Relaxed structures from a DFT study of Zn on Ti's site in TiC (Fm-3m)

They can include metastable forms and reference structures, such as a clean host or a free molecule. Learned potentials proposed many of the starting structures, and made any amorphous part.

A periodic cell (C64Ti63Zn), relaxed in PBEsol:
128
Lattice="0 8.5862 8.5862 8.5862 0 8.5862 8.5862 8.5862 0" pbc="T T T"
Ti 2.134 0.001 2.136
C 2.139 2.143 2.141
Ti 4.29 2.148 2.146
C 4.291 4.295 2.147
Ti 6.437 4.295 2.146
C 6.443 6.446 2.141
Ti 8.584 6.451 2.136
C 8.584 8.588 2.211
Ti 4.291 0.001 4.293
Ti 2.144 2.148 4.292
C 4.291 2.149 4.293
Ti 6.437 2.148 4.293
C 2.145 4.295 4.293
Ti 4.291 4.295 4.293
C 6.437 4.295 4.293
Ti 8.584 4.295 4.293
C 4.291 6.44 4.293
Ti 6.437 6.441 4.292
C 8.584 6.439 4.298
Ti 10.731 6.441 4.292
C 6.435 8.588 4.298
Ti 8.584 8.588 4.292
C 10.733 8.588 4.298
C 8.584 10.737 4.298
Ti 6.447 0.002 6.449
Ti 4.291 2.148 6.439
C 6.443 2.143 6.444
Ti 8.584 2.138 6.449
Ti 2.144 4.295 6.439
C 4.291 4.295 6.438
Ti 6.437 4.294 6.439
C 8.584 4.3 6.437
Ti 10.731 4.294 6.439
C 2.139 6.446 6.444
Ti 4.29 6.441 6.439
C 6.436 6.44 6.438
Ti 8.584 6.437 6.435
C 10.732 6.44 6.438
Ti 12.878 6.441 6.439
C 4.296 8.588 6.437
Ti 6.434 8.588 6.435
C 8.584 8.588 6.446
Ti 10.734 8.588 6.435
C 12.872 8.588 6.437
C 6.436 10.735 6.438
Ti 8.584 10.738 6.435
C 10.732 10.735 6.438
C 8.584 12.876 6.437
Zn 8.584 0.002 8.586
Ti 6.448 2.138 8.586
Ti 10.72 2.138 8.586
C 8.584 2.213 8.586
Ti 4.291 4.295 8.586
C 6.435 4.3 8.586
Ti 8.584 4.295 8.586
C 10.733 4.3 8.586
Ti 12.877 4.295 8.586
C 4.296 6.439 8.586
Ti 6.434 6.437 8.586
C 8.584 6.448 8.586
Ti 10.734 6.437 8.586
C 12.872 6.439 8.586
Ti 2.134 6.451 8.586
Ti 15.034 6.451 8.586
C 2.21 8.588 8.586
Ti 4.291 8.588 8.586
C 6.445 8.588 8.586
Ti 8.584 8.588 8.586
C 10.723 8.588 8.586
Ti 12.877 8.588 8.586
C 14.959 8.588 8.586
C 4.296 10.737 8.586
Ti 6.434 10.738 8.586
C 8.584 10.727 8.586
Ti 10.734 10.738 8.586
C 12.872 10.737 8.586
C 6.435 12.876 8.586
Ti 8.584 12.881 8.586
C 10.733 12.876 8.586
C 8.584 14.962 8.586
Ti 8.584 2.138 10.722
Ti 6.437 4.294 10.732
C 8.584 4.3 10.735
Ti 10.731 4.294 10.732
Ti 4.29 6.441 10.732
C 6.436 6.44 10.733
Ti 8.584 6.437 10.736
C 10.732 6.44 10.733
Ti 12.878 6.441 10.732
C 4.296 8.588 10.735
Ti 6.434 8.588 10.736
C 8.584 8.588 10.725
Ti 10.734 8.588 10.736
C 12.872 8.588 10.735
Ti 15.034 8.588 10.722
C 6.436 10.735 10.733
Ti 8.584 10.738 10.736
C 10.732 10.735 10.733
Ti 12.878 10.734 10.732
C 15.029 10.729 10.727
C 8.584 12.876 10.735
Ti 10.731 12.881 10.732
C 12.877 12.881 10.733
C 10.725 15.032 10.727
Ti 8.584 4.295 12.879
Ti 6.437 6.441 12.879
C 8.584 6.439 12.874
Ti 10.731 6.441 12.879
C 6.435 8.588 12.874
Ti 8.584 8.588 12.879
C 10.733 8.588 12.874
Ti 12.877 8.588 12.879
C 8.584 10.737 12.874
Ti 10.731 10.734 12.879
C 12.877 10.735 12.879
Ti 15.024 10.734 12.878
C 10.731 12.881 12.879
Ti 12.877 12.881 12.879
C 15.023 12.881 12.879
C 12.877 15.026 12.879
Ti 8.584 6.451 15.035
C 8.584 8.588 14.96
Ti 10.72 8.588 15.035
C 10.726 10.729 15.03
Ti 12.877 10.734 15.025
C 12.877 12.881 15.025
Ti 15.024 12.881 15.025
C 15.029 15.032 15.03
